Relaxed point defects in Zr2N2Se (Immm)

Each is one defect in a periodic cell, named by the atoms that it adds and removes. Nearby atoms may have rearranged, and its site needn't be the most stable one. Unless it was free, the lattice is the bulk crystal's, which may come from another functional.

Se in place of one Zr atom (N24Se13Zr23, charge +4), loosely relaxed in r2SCAN:
60
Lattice="7.2503 -8.2467 0 9.0629 2.0617 -6.0161 9.0629 2.0617 6.0161" pbc="T T T"
Zr 12.691 -6.164 -3.861
Zr 16.352 -2.091 -3.878
Zr 9.015 -2.019 -3.878
Zr 12.679 2.046 -3.865
Zr 12.686 -2.056 -3.801
Se 16.312 -6.118 -3.547
N 12.712 -4.128 -3.211
N 16.318 -4.142 -3.219
N 9.058 -0.005 -3.217
N 12.668 0.011 -3.222
N 10.904 -6.197 -2.765
N 14.469 2.074 -2.764
N 14.666 -6.174 -2.657
N 7.267 -2.079 -2.728
N 10.875 -2.084 -2.744
N 14.512 -2.044 -2.737
N 18.098 -2.049 -2.725
N 10.714 2.069 -2.659
Zr 10.874 -4.145 -2.113
Zr 18.122 -4.063 -2.05
Zr 7.274 -0.052 -2.071
Zr 10.847 -0.057 -2.062
Zr 14.498 0.023 -2.114
Zr 14.5 -4.061 -2.04
Se 5.26 -5 -0.035
Se 8.968 -4.415 -0.014
Se 12.651 -4.189 -0.006
Se 20.039 -4.04 0.015
Se 16.325 -3.927 0.017
Se 23.611 -3.241 -0.04
Se 1.763 -0.887 -0.036
Se 9.053 -0.21 0.016
Se 5.336 -0.078 0.013
Se 12.715 0.082 -0.013
Se 16.426 0.222 -0.03
Se 20.11 0.88 -0.037
Zr 10.856 -4.129 2.086
Zr 14.504 -4.124 2.066
Zr 18.139 -4.134 2.082
Zr 7.229 0.016 2.077
Zr 10.878 0.005 2.064
Zr 14.52 0.004 2.079
N 14.493 -6.185 2.717
N 7.243 -2.061 2.69
N 10.859 -2.068 2.697
N 14.515 -2.056 2.696
N 18.132 -2.064 2.708
N 10.882 2.064 2.717
N 14.549 2.09 2.748
N 10.827 -6.206 2.755
N 12.662 -4.12 3.198
N 16.321 -4.141 3.212
N 9.05 0.018 3.208
N 12.715 0.001 3.19
Zr 12.652 -6.148 3.838
Zr 12.69 -2.059 3.754
Zr 16.374 -2.105 3.825
Zr 9.005 -2.011 3.821
Zr 12.73 2.032 3.841
Zr 9.069 2.061 3.812

Se in place of one Zr atom (N24Se13Zr23, charge -2), loosely relaxed in r2SCAN:
60
Lattice="7.2503 -8.2467 0 9.0629 2.0617 -6.0161 9.0629 2.0617 6.0161" pbc="T T T"
Se 8.449 1.299 -4.199
Zr 12.689 -6.221 -3.967
Zr 9.103 -2.102 -3.871
Zr 12.705 -2.078 -3.888
Zr 16.33 -2.082 -3.893
Zr 12.62 2.057 -3.864
N 12.719 -4.177 -3.304
N 16.332 -4.023 -3.255
N 12.721 -0.032 -3.304
N 9.129 -0.085 -3.082
N 14.54 -6.273 -2.818
N 10.893 -6.199 -2.789
N 7.25 -2.087 -2.738
N 10.913 -2.101 -2.733
N 14.496 -2.066 -2.733
N 18.146 -2.021 -2.742
N 14.503 2.073 -2.726
N 11.103 2.034 -2.517
Zr 18.077 -4.189 -2.188
Zr 14.602 -4.14 -2.207
Zr 10.929 -4.148 -2.142
Zr 7.192 -0.067 -2.061
Zr 14.511 0.01 -2.144
Zr 10.962 0.057 -2.06
Se 23.405 -3.373 -0.166
Se 1.883 -0.19 -0.054
Se 9.066 -4.255 -0.026
Se 19.915 -4.226 -0.022
Se 12.695 -4.056 -0.039
Se 16.304 -4.126 -0.014
Se 5.437 -3.757 -0.015
Se 9.073 -0.176 0.047
Se 19.939 -0.146 0.005
Se 12.726 -0.045 0.03
Se 16.323 0.032 0.009
Se 5.477 0.248 -0.01
Zr 10.849 -4.127 2.096
Zr 14.492 -4.113 2.093
Zr 18.145 -4.13 2.097
Zr 7.247 0.014 2.145
Zr 10.842 -0.005 2.141
Zr 14.492 -0.002 2.129
N 10.864 -6.158 2.659
N 14.5 -6.163 2.712
N 14.5 -2.068 2.739
N 18.136 -2.069 2.735
N 10.868 -2.035 2.74
N 14.494 2.029 2.744
N 10.863 2.077 2.724
N 7.255 -2.038 2.75
N 12.667 -4.097 3.205
N 16.319 -4.11 3.239
N 9.053 0.031 3.318
N 12.682 -0.007 3.273
Zr 12.678 -6.152 3.853
Zr 16.3 -6.143 3.92
Zr 9.055 -2.07 3.895
Zr 12.68 -2.064 3.882
Zr 16.312 -2.075 3.893
Zr 12.646 2.051 3.888

Se in place of one Zr atom (N24Se13Zr23, charge +1, atomic moments summing to 0.6 μB), loosely relaxed in r2SCAN:
60
Lattice="7.2503 -8.2467 0 9.0629 2.0617 -6.0161 9.0629 2.0617 6.0161" pbc="T T T"
Zr 12.735 -6.178 -3.955
Zr 9.047 -2.091 -3.911
Zr 12.705 -2.057 -3.884
Zr 16.311 -2.086 -3.928
Zr 12.653 2.074 -3.905
Se 9.057 1.924 -3.626
N 12.726 -4.148 -3.276
N 9.056 0.01 -3.265
N 12.656 0.008 -3.251
N 16.306 -4.071 -3.24
N 10.904 -6.196 -2.797
N 10.867 -2.087 -2.758
N 18.118 -2.039 -2.751
N 14.47 2.06 -2.793
N 14.664 -6.203 -2.705
N 7.27 -2.072 -2.735
N 14.489 -2.039 -2.745
N 10.704 2.038 -2.699
Zr 10.894 -4.161 -2.135
Zr 14.533 -4.069 -2.106
Zr 18.087 -4.062 -2.102
Zr 7.232 -0.061 -2.079
Zr 10.887 -0.072 -2.077
Zr 14.495 0.027 -2.135
Se 23.496 -4.228 -0.08
Se 1.89 -0.568 -0.068
Se 9.072 -4.535 -0.018
Se 16.295 -4.337 0.009
Se 5.408 -4.099 -0.02
Se 12.671 -3.883 -0.01
Se 19.934 -3.722 0.003
Se 9.06 -0.348 -0.002
Se 16.33 -0.213 -0.02
Se 5.405 0.271 -0.007
Se 12.698 0.317 -0.017
Se 19.938 0.53 -0.02
Zr 10.867 -4.122 2.109
Zr 14.495 -4.131 2.103
Zr 18.132 -4.141 2.095
Zr 7.235 -0.003 2.082
Zr 10.867 0.006 2.088
Zr 14.514 -0.004 2.097
N 10.811 -6.217 2.749
N 14.484 -6.188 2.702
N 7.235 -2.051 2.714
N 10.868 -2.061 2.718
N 14.513 -2.058 2.716
N 18.127 -2.072 2.728
N 10.872 2.061 2.725
N 14.555 2.078 2.734
N 9.052 0.009 3.226
N 12.705 -0.002 3.211
N 12.671 -4.127 3.251
N 16.307 -4.135 3.26
Zr 12.701 -2.05 3.843
Zr 12.696 2.058 3.84
Zr 12.693 -6.183 3.88
Zr 16.327 -2.102 3.89
Zr 9.035 -2.044 3.851
Zr 9.022 2.041 3.882

Se in place of one Zr atom (N24Se13Zr23, charge +3, atomic moments summing to 0.6 μB), loosely relaxed in r2SCAN:
60
Lattice="7.2503 -8.2467 0 9.0629 2.0617 -6.0161 9.0629 2.0617 6.0161" pbc="T T T"
Zr 12.687 -6.179 -3.852
Zr 16.352 -2.074 -3.868
Zr 9.043 -2.019 -3.911
Zr 12.652 2.041 -3.897
Zr 12.648 -2.06 -3.837
Se 16.311 -6.126 -3.572
N 12.705 -4.13 -3.222
N 16.323 -4.142 -3.227
N 9.06 -0.008 -3.227
N 12.651 0.012 -3.244
N 10.902 -6.194 -2.755
N 14.504 -2.042 -2.76
N 14.466 2.072 -2.776
N 14.672 -6.174 -2.667
N 7.271 -2.078 -2.743
N 10.873 -2.079 -2.731
N 18.104 -2.049 -2.715
N 10.699 2.069 -2.669
Zr 10.875 -4.14 -2.112
Zr 14.498 -4.054 -2.062
Zr 18.122 -4.064 -2.054
Zr 7.272 -0.061 -2.076
Zr 10.843 -0.05 -2.063
Zr 14.487 0.025 -2.136
Se 1.814 -0.546 -0.073
Se 5.347 -4.99 -0.031
Se 8.98 -4.269 -0.014
Se 12.666 -4.201 -0.001
Se 20.057 -4.12 0.014
Se 16.314 -3.979 0.013
Se 23.565 -3.243 -0.042
Se 5.37 -0.172 0.016
Se 9.058 -0.154 0.015
Se 12.726 0.077 -0.012
Se 16.356 0.201 -0.024
Se 20.059 0.577 -0.022
Zr 10.855 -4.126 2.089
Zr 14.504 -4.127 2.092
Zr 18.145 -4.127 2.073
Zr 7.236 0.017 2.095
Zr 10.877 0.005 2.066
Zr 14.511 -0.003 2.101
N 10.819 -6.209 2.738
N 14.495 -6.184 2.738
N 7.251 -2.056 2.71
N 10.858 -2.066 2.696
N 14.509 -2.061 2.726
N 18.142 -2.06 2.697
N 10.889 2.067 2.694
N 14.554 2.087 2.752
N 12.653 -4.122 3.208
N 16.338 -4.134 3.217
N 9.062 0.019 3.232
N 12.703 -0.003 3.212
Zr 12.649 -6.161 3.829
Zr 12.657 -2.063 3.797
Zr 16.375 -2.093 3.823
Zr 9.11 2.07 3.833
Zr 9.032 -2.009 3.86
Zr 12.701 2.034 3.861

Se in place of one Zr atom (N24Se13Zr23, charge -1, atomic moments summing to 0.7 μB), loosely relaxed in r2SCAN:
60
Lattice="7.2503 -8.2467 0 9.0629 2.0617 -6.0161 9.0629 2.0617 6.0161" pbc="T T T"
Zr 12.671 -6.201 -3.95
Zr 9.086 -2.114 -3.91
Zr 12.69 -2.073 -3.904
Zr 16.328 -2.079 -3.898
Zr 12.628 2.064 -3.879
Se 8.797 1.705 -3.832
N 12.705 -4.156 -3.29
N 12.702 -0.028 -3.304
N 16.314 -4.04 -3.236
N 9.063 -0.017 -3.239
N 10.88 -6.193 -2.777
N 14.548 -6.248 -2.77
N 10.871 -2.08 -2.757
N 14.498 2.063 -2.756
N 7.259 -2.079 -2.731
N 14.486 -2.053 -2.74
N 18.139 -2.03 -2.746
N 11.056 2.035 -2.545
Zr 18.098 -4.156 -2.161
Zr 14.564 -4.085 -2.159
Zr 14.507 0.017 -2.151
Zr 10.899 -4.141 -2.14
Zr 7.173 -0.083 -2.068
Zr 10.947 0.031 -2.087
Se 23.435 -3.79 -0.117
Se 1.875 -0.172 -0.051
Se 9.048 -4.238 -0.027
Se 19.916 -4.209 -0.01
Se 12.689 -4.059 -0.029
Se 16.308 -4.102 -0.003
Se 5.444 -3.942 -0.017
Se 19.927 -0.15 -0.009
Se 9.069 -0.143 0.005
Se 12.721 -0.052 0.004
Se 16.329 0.137 0.002
Se 5.455 0.174 -0.017
Zr 10.858 -4.127 2.1
Zr 14.497 -4.123 2.102
Zr 18.129 -4.14 2.1
Zr 7.247 0.004 2.118
Zr 10.854 -0.007 2.117
Zr 14.493 -0.007 2.114
N 10.858 -6.164 2.673
N 14.499 -6.177 2.698
N 14.505 -2.059 2.722
N 18.123 -2.071 2.713
N 7.252 -2.048 2.732
N 10.874 -2.041 2.73
N 10.864 2.066 2.717
N 14.511 2.053 2.735
N 12.679 -4.106 3.234
N 16.309 -4.125 3.263
N 9.057 0.016 3.281
N 12.691 -0.002 3.257
Zr 12.685 -6.175 3.842
Zr 16.299 -6.175 3.915
Zr 9.057 -2.062 3.879
Zr 12.683 -2.064 3.874
Zr 16.31 -2.083 3.885
Zr 12.641 2.05 3.886

Zr in place of one N atom (N23Se12Zr25, charge +1), loosely relaxed in r2SCAN:
60
Lattice="7.2503 -8.2467 0 9.0629 2.0617 -6.0161 9.0629 2.0617 6.0161" pbc="T T T"
Zr 16.245 -6.175 -4.162
Zr 12.707 -2.068 -3.955
Zr 12.782 -6.194 -3.865
Zr 16.33 -2.106 -3.871
Zr 9.075 -2.035 -3.883
N 12.664 -4.099 -3.33
N 12.679 0.035 -3.298
N 16.398 -4.278 -3.109
N 9.151 0.178 -3.12
N 7.276 -2.069 -2.776
N 10.884 -2.084 -2.767
N 14.517 -2.043 -2.782
N 14.523 2.056 -2.777
N 10.877 -6.188 -2.723
N 18.151 -2.031 -2.743
N 14.505 -6.181 -2.632
Zr 10.882 -4.151 -2.155
Zr 14.536 0.003 -2.151
Zr 14.429 -4.064 -2.103
Zr 10.974 -0.172 -2.065
Zr 7.196 -0.056 -2.111
Zr 18.231 -3.954 -2.045
Zr 9.119 2.063 -1.435
Se 23.486 -4.177 -0.059
Se 5.474 -4.182 -0.005
Se 9.063 -4.165 -0.008
Se 12.691 -4.126 -0.007
Se 19.96 -4.12 0.014
Se 16.307 -3.831 0.041
Se 9.071 -0.327 0.022
Se 1.858 -0.013 -0.022
Se 5.451 0.037 -0.006
Se 16.323 0.025 -0.013
Se 12.713 0.142 0.003
Se 19.94 0.082 -0.012
Zr 10.902 -4.107 2.089
Zr 14.52 -4.123 2.137
Zr 18.156 -4.117 2.124
Zr 3.724 -0.009 2.056
Zr 7.291 -0.006 2.118
Zr 10.904 -0.007 2.126
Zr 14.5 -0.016 2.109
N 10.854 -6.234 2.717
N 14.516 -6.189 2.718
N 7.27 -2.079 2.717
N 10.886 -2.075 2.716
N 14.507 -2.067 2.74
N 18.136 -2.039 2.687
N 14.477 2.039 2.707
N 10.882 2.059 2.704
N 12.683 -4.137 3.266
N 16.331 -4.125 3.286
N 9.08 0.004 3.277
N 12.688 -0.02 3.279
Zr 12.686 -6.189 3.86
Zr 12.695 -2.068 3.895
Zr 16.338 -2.06 3.869
Zr 9.077 -2.042 3.885
Zr 9.087 2.066 3.88
Zr 12.699 2.067 3.864

Zr in place of one N atom (N23Se12Zr25, charge +3, atomic moments summing to 1.4 μB), loosely relaxed in r2SCAN:
60
Lattice="7.2503 -8.2467 0 9.0629 2.0617 -6.0161 9.0629 2.0617 6.0161" pbc="T T T"
Zr 16.255 -6.177 -4.133
Zr 12.709 -2.06 -3.996
Zr 12.738 -6.197 -3.856
Zr 9.071 -2.083 -3.917
Zr 16.334 -2.058 -3.902
N 12.687 -4.101 -3.327
N 12.669 0.034 -3.31
N 16.392 -4.283 -3.103
N 9.141 0.183 -3.109
N 7.273 -2.079 -2.798
N 10.893 -2.093 -2.786
N 14.512 -2.036 -2.804
N 18.154 -2.026 -2.758
N 14.522 2.055 -2.772
N 10.899 -6.188 -2.723
N 14.5 -6.182 -2.585
Zr 10.88 -4.145 -2.133
Zr 14.404 -4.016 -2.127
Zr 18.245 -3.918 -2.07
Zr 10.987 -0.201 -2.092
Zr 7.167 -0.111 -2.133
Zr 14.53 0.009 -2.14
Zr 9.098 2.051 -1.359
Se 5.479 -4.287 -0.014
Se 23.509 -4.334 -0.03
Se 9.071 -4.157 -0.014
Se 12.712 -4.038 -0.014
Se 19.974 -4.001 0.018
Se 16.318 -3.879 0.042
Se 9.065 -0.309 0.02
Se 16.318 -0.082 -0.024
Se 5.457 -0.026 -0.005
Se 1.847 0.078 0.002
Se 12.686 0.224 -0.014
Se 19.932 0.174 -0.017
Zr 3.742 -0.002 2.043
Zr 10.913 -4.088 2.072
Zr 14.505 -4.127 2.145
Zr 18.164 -4.124 2.132
Zr 7.28 0.002 2.131
Zr 10.914 -0.002 2.128
Zr 14.489 -0.04 2.081
N 10.852 -6.234 2.724
N 14.515 -6.187 2.73
N 7.269 -2.083 2.711
N 10.89 -2.07 2.715
N 14.505 -2.067 2.741
N 18.147 -2.041 2.695
N 14.491 2.036 2.715
N 10.889 2.061 2.721
N 12.68 -4.138 3.266
N 16.336 -4.124 3.279
N 9.081 0.006 3.274
N 12.696 -0.017 3.275
Zr 12.689 -6.184 3.878
Zr 12.693 -2.067 3.902
Zr 16.326 -2.08 3.877
Zr 9.086 -2.027 3.89
Zr 9.084 2.064 3.892
Zr 12.692 2.051 3.885

Zr in place of one N atom (N23Se12Zr25, charge +5), loosely relaxed in r2SCAN:
60
Lattice="7.2503 -8.2467 0 9.0629 2.0617 -6.0161 9.0629 2.0617 6.0161" pbc="T T T"
Zr 16.278 -6.176 -4.071
Zr 9.075 -2.118 -3.963
Zr 12.706 -2.026 -4.032
Zr 12.64 -6.194 -3.871
Zr 16.338 -2.017 -3.948
N 12.719 -4.119 -3.335
N 12.649 0.065 -3.341
N 16.37 -4.215 -3.193
N 9.102 0.102 -3.203
N 7.267 -2.13 -2.83
N 10.907 -2.091 -2.806
N 14.505 -1.991 -2.829
N 18.152 -2.034 -2.768
N 14.53 2.059 -2.77
N 10.914 -6.191 -2.713
N 14.644 -6.181 -2.362
Zr 14.379 -3.919 -2.166
Zr 7.151 -0.215 -2.186
Zr 10.965 -0.185 -2.166
Zr 10.871 -4.128 -2.12
Zr 18.212 -3.932 -2.14
Zr 14.531 0.027 -2.132
Zr 16.185 -6.211 -1.055
Se 9.095 -4.209 -0.024
Se 5.489 -4.104 -0.035
Se 19.948 -4.135 0.023
Se 23.554 -4.071 0.032
Se 12.732 -4.015 -0.015
Se 16.331 -3.823 0.027
Se 9.055 -0.356 0.006
Se 16.305 0.01 -0.037
Se 19.927 0.04 -0.027
Se 5.508 0.125 -0.02
Se 12.653 0.117 -0.038
Se 1.83 -0.065 0.05
Zr 14.479 -0.081 2.043
Zr 3.809 0.012 1.987
Zr 10.912 -4.088 2.068
Zr 10.936 -0.015 2.145
Zr 14.477 -4.138 2.159
Zr 18.174 -4.134 2.155
Zr 7.28 0.006 2.154
N 10.846 -6.257 2.722
N 7.274 -2.069 2.714
N 10.898 -2.075 2.713
N 14.5 -2.081 2.724
N 18.167 -2.061 2.707
N 10.904 2.056 2.746
N 14.52 2.051 2.708
N 14.519 -6.191 2.756
N 12.673 -4.156 3.275
N 16.338 -4.135 3.263
N 9.093 0.006 3.276
N 12.715 -0.015 3.273
Zr 12.687 -6.189 3.906
Zr 12.7 -2.081 3.902
Zr 16.324 -2.106 3.876
Zr 9.086 -2.027 3.888
Zr 12.691 2.027 3.905
Zr 9.09 2.059 3.906

Zr in place of one N atom (N23Se12Zr25, charge +7), loosely relaxed in r2SCAN:
60
Lattice="7.2503 -8.2467 0 9.0629 2.0617 -6.0161 9.0629 2.0617 6.0161" pbc="T T T"
Zr 12.7 -2.146 -4.117
Zr 12.681 -6.255 -3.961
Zr 16.28 -6.014 -3.977
Zr 12.737 2.021 -3.96
N 12.69 -4.192 -3.351
N 16.319 -4.128 -3.432
N 12.714 -0.076 -3.368
N 10.787 -2.093 -2.966
N 14.491 -2.126 -2.894
N 18.102 -2.032 -2.905
N 14.577 -6.367 -2.826
N 10.84 -6.204 -2.767
N 7.346 -1.929 -2.841
N 14.479 2.016 -2.815
N 10.621 1.851 -2.365
Zr 18.156 -3.921 -2.29
Zr 14.424 -4.081 -2.222
Zr 14.575 -0.063 -2.218
Zr 10.892 -4.176 -2.144
Zr 11.176 -0.298 -2.138
Zr 6.936 -0.03 -2
Zr 10.443 2 -0.267
Se 9.089 -4.413 -0.092
Se 19.78 -4.419 -0.065
Se 16.333 -4.026 -0.065
Se 12.729 -3.684 -0.1
Se 5.415 -3.572 -0.084
Se 19.925 -0.573 -0.106
Se 9.086 -0.303 -0.11
Se 16.22 -0.091 -0.071
Se 23.488 -3.913 -0.047
Se 1.741 -0.505 0.03
Se 12.621 0.252 -0.015
Se 5.33 0.474 -0.003
Zr 7.223 -4.087 1.927
Zr 18.09 -0.294 1.924
Zr 10.908 -4.12 1.98
Zr 14.467 -4.118 2.107
Zr 7.227 -0.029 2.077
Zr 14.516 -0.032 2.103
Zr 18.104 -4.103 2.177
Zr 10.866 -0.176 2.168
N 10.797 2.013 2.461
N 10.818 -6.252 2.66
N 14.494 -6.217 2.686
N 10.871 -2.156 2.734
N 7.228 -2.093 2.653
N 14.517 -2.056 2.734
N 18.082 -2.08 2.71
N 14.387 2.023 2.77
N 12.683 -4.177 3.186
N 9.031 -0.061 3.24
N 16.289 -4.132 3.297
N 12.65 -0.05 3.258
Zr 12.703 -6.211 3.83
Zr 9.01 2.012 3.845
Zr 9.047 -2.109 3.871
Zr 12.686 -2.111 3.894
Zr 16.273 -2.09 3.915
Zr 12.572 2.005 3.857

Zr in place of one N atom (N23Se12Zr25, charge -1), loosely relaxed in r2SCAN:
60
Lattice="7.2503 -8.2467 0 9.0629 2.0617 -6.0161 9.0629 2.0617 6.0161" pbc="T T T"
Zr 15.635 -5.923 -4.284
Zr 9.083 -2.145 -3.958
Zr 12.703 -6.266 -3.918
Zr 12.675 -2.117 -3.931
Zr 16.287 -2.033 -3.867
N 12.655 -4.079 -3.309
Zr 10.75 2.196 -3.349
N 19.676 -4.322 -3.188
N 16.429 -4.192 -3.19
N 12.462 0.387 -3.238
N 9.281 0.46 -3.155
N 7.371 -2.019 -2.822
N 14.419 -1.978 -2.793
N 14.622 2.1 -2.793
N 10.872 -6.22 -2.714
N 10.87 -2.114 -2.74
N 18.119 -1.94 -2.727
N 14.295 -6.119 -2.533
Zr 7.42 0.113 -2.175
Zr 14.371 0.112 -2.197
Zr 10.914 -4.185 -2.137
Zr 14.518 -4.091 -2.097
Zr 10.892 -0.281 -1.907
Zr 18.092 -3.689 -1.731
Se 5.709 -0.735 -0.18
Se 16.068 3.278 -0.2
Se 5.458 -4.744 0.023
Se 9.034 -4.058 0.014
Se 12.665 -4.09 0.014
Se 16.328 -0.494 -0.024
Se 1.828 0.274 0.021
Se 12.773 0.328 0.029
Se 19.974 0.45 -0.014
Se 16.277 -4.532 0.078
Se 20.009 -3.544 0.066
Se 9.081 -0.204 0.052
Zr 4.136 0.135 1.687
Zr 18.137 -4.161 2.145
Zr 10.835 -4.104 2.132
Zr 7.328 0.006 2.112
Zr 10.903 0.022 2.133
Zr 14.56 0.007 2.142
Zr 14.512 -4.167 2.18
N 10.884 -2.07 2.711
N 18.137 -2.059 2.688
N 14.516 2.031 2.749
N 14.529 -6.16 2.778
N 14.522 -2.055 2.805
N 7.275 -2.044 2.758
N 10.89 2.054 2.754
N 12.635 -4.156 3.253
N 16.35 -4.114 3.323
N 9.109 0.022 3.289
N 12.703 -0.024 3.268
Zr 12.581 -6.205 3.863
Zr 12.677 -2.063 3.885
Zr 16.345 -2.065 3.889
Zr 9.036 -1.988 3.928
Zr 12.728 2.039 3.919
Zr 9.061 2.06 3.967

Zr in place of one N atom (N23Se12Zr25, charge +2, atomic moments summing to 0.8 μB), loosely relaxed in r2SCAN:
60
Lattice="7.2503 -8.2467 0 9.0629 2.0617 -6.0161 9.0629 2.0617 6.0161" pbc="T T T"
Zr 16.268 -6.176 -4.137
Zr 12.707 -2.067 -3.972
Zr 12.756 -6.195 -3.854
Zr 9.071 -2.057 -3.897
Zr 16.333 -2.087 -3.887
N 12.666 -4.096 -3.327
N 12.673 0.036 -3.299
N 16.396 -4.279 -3.113
N 9.147 0.181 -3.119
N 7.275 -2.069 -2.784
N 10.882 -2.084 -2.771
N 14.515 -2.043 -2.791
N 14.524 2.052 -2.775
N 10.886 -6.187 -2.722
N 18.15 -2.033 -2.748
N 14.49 -6.181 -2.613
Zr 10.881 -4.146 -2.143
Zr 14.42 -4.051 -2.117
Zr 18.242 -3.939 -2.054
Zr 10.983 -0.185 -2.076
Zr 7.185 -0.069 -2.12
Zr 14.535 0.001 -2.144
Zr 9.105 2.06 -1.384
Se 5.475 -4.193 -0.009
Se 9.067 -4.163 -0.009
Se 23.508 -4.206 -0.043
Se 12.701 -4.095 -0.01
Se 19.976 -4.08 0.017
Se 16.316 -3.847 0.037
Se 9.067 -0.32 0.017
Se 1.847 0.01 -0.01
Se 5.448 0.023 -0.006
Se 16.324 0 -0.017
Se 19.933 0.09 -0.014
Se 12.702 0.172 -0.004
Zr 3.736 -0.007 2.047
Zr 10.908 -4.101 2.081
Zr 14.511 -4.122 2.138
Zr 18.163 -4.117 2.126
Zr 7.283 -0.008 2.123
Zr 10.909 -0.011 2.125
Zr 14.496 -0.024 2.098
N 10.853 -6.239 2.726
N 14.517 -6.19 2.712
N 7.269 -2.085 2.715
N 10.887 -2.078 2.714
N 14.506 -2.066 2.74
N 18.14 -2.038 2.694
N 14.475 2.036 2.714
N 10.882 2.059 2.703
N 12.683 -4.14 3.264
N 16.333 -4.123 3.277
N 9.079 0.001 3.273
N 12.688 -0.023 3.277
Zr 12.694 -6.189 3.865
Zr 12.695 -2.068 3.898
Zr 16.332 -2.066 3.873
Zr 9.081 -2.038 3.887
Zr 9.086 2.065 3.876
Zr 12.695 2.056 3.87

Zr in place of one N atom (N23Se12Zr25, charge +4, atomic moments summing to 1.9 μB), loosely relaxed in r2SCAN:
60
Lattice="7.2503 -8.2467 0 9.0629 2.0617 -6.0161 9.0629 2.0617 6.0161" pbc="T T T"
Zr 16.18 -6.162 -4.177
Zr 12.709 -2.065 -4.005
Zr 12.704 -6.2 -3.853
Zr 9.072 -2.145 -3.944
Zr 16.333 -2.015 -3.92
N 12.684 -4.095 -3.324
N 12.642 0.061 -3.302
N 16.427 -4.328 -3.087
N 9.2 0.274 -3.089
N 7.296 -2.07 -2.82
N 10.882 -2.11 -2.785
N 14.511 -2.029 -2.819
N 18.149 -2.008 -2.761
N 14.537 2.055 -2.785
N 10.897 -6.194 -2.713
N 14.483 -6.175 -2.596
Zr 7.186 -0.108 -2.151
Zr 10.882 -4.158 -2.116
Zr 14.406 -4.011 -2.132
Zr 10.981 -0.251 -2.071
Zr 14.529 0.014 -2.136
Zr 18.235 -3.862 -2.048
Zr 9.082 2.052 -1.344
Se 23.48 -4.443 -0.034
Se 5.476 -4.335 -0.015
Se 9.069 -4.151 -0.014
Se 12.719 -4.024 -0.019
Se 19.976 -3.959 0.028
Se 9.064 -0.336 0.02
Se 16.311 -0.131 -0.036
Se 5.488 -0.003 -0.022
Se 1.839 0.086 0.037
Se 19.941 0.195 -0.02
Se 12.691 0.299 -0.016
Se 16.311 -3.87 0.054
Zr 3.816 -0.004 2.001
Zr 10.913 -4.078 2.063
Zr 14.506 -4.13 2.148
Zr 18.157 -4.136 2.134
Zr 7.303 0.011 2.128
Zr 10.919 0.001 2.122
Zr 14.491 -0.039 2.075
N 10.819 -6.268 2.742
N 14.519 -6.184 2.745
N 7.27 -2.076 2.705
N 10.891 -2.071 2.709
N 14.508 -2.067 2.747
N 18.149 -2.054 2.69
N 14.491 2.031 2.728
N 10.889 2.058 2.74
N 12.667 -4.15 3.256
N 16.337 -4.125 3.287
N 9.085 0.008 3.275
N 12.696 -0.021 3.271
Zr 12.677 -6.184 3.885
Zr 12.694 -2.067 3.899
Zr 16.32 -2.085 3.881
Zr 9.093 -2.011 3.9
Zr 12.691 2.039 3.895
Zr 9.084 2.065 3.904

Zr in place of one N atom (N23Se12Zr25, charge +6, atomic moments summing to 0.7 μB), relaxed in r2SCAN:
60
Lattice="7.2503 -8.2467 0 9.0629 2.0617 -6.0161 9.0629 2.0617 6.0161" pbc="T T T"
Zr 12.691 -2.125 -4.074
Zr 12.668 -6.239 -3.964
Zr 16.295 -6.028 -3.995
Zr 12.683 2.006 -3.946
N 16.296 -4.14 -3.452
N 12.715 -0.076 -3.358
N 12.68 -4.184 -3.339
N 10.78 -2.055 -2.93
N 14.494 -2.127 -2.864
N 18.089 -2.079 -2.867
N 14.575 -6.359 -2.841
N 10.816 -6.191 -2.774
N 7.327 -1.925 -2.829
N 14.48 2.013 -2.837
N 10.693 1.882 -2.537
Zr 18.131 -4.037 -2.284
Zr 14.438 -4.099 -2.214
Zr 14.564 -0.057 -2.216
Zr 10.886 -4.152 -2.135
Zr 11.13 -0.194 -2.124
Zr 6.952 -0.01 -1.995
Se 9.084 -4.367 -0.077
Se 19.839 -4.323 -0.071
Se 16.315 -4.05 -0.076
Se 23.507 -4.02 -0.072
Se 12.725 -3.792 -0.082
Se 5.404 -3.651 -0.069
Se 19.926 -0.463 -0.087
Se 9.078 -0.221 -0.119
Se 16.217 -0.059 -0.061
Se 1.758 -0.424 -0.037
Se 12.652 0.145 -0.019
Se 5.303 0.413 -0.019
Zr 10.621 2.014 -0.018
Zr 10.89 -4.153 2.009
Zr 7.234 -4.107 1.952
Zr 18.09 -0.261 1.956
Zr 14.473 -4.119 2.097
Zr 7.233 -0.045 2.052
Zr 14.508 -0.028 2.106
Zr 18.08 -4.069 2.151
Zr 10.842 -0.2 2.157
N 10.792 2.017 2.325
N 10.825 -6.254 2.662
N 14.501 -6.22 2.664
N 10.859 -2.178 2.74
N 7.232 -2.098 2.655
N 14.516 -2.053 2.738
N 18.079 -2.055 2.727
N 14.388 2.035 2.761
N 12.692 -4.178 3.198
N 9.034 -0.07 3.241
N 12.63 -0.049 3.25
N 16.298 -4.126 3.306
Zr 12.699 -6.225 3.817
Zr 9 2.012 3.812
Zr 12.575 2.021 3.819
Zr 9.034 -2.145 3.879
Zr 12.679 -2.121 3.896
Zr 16.266 -2.076 3.928
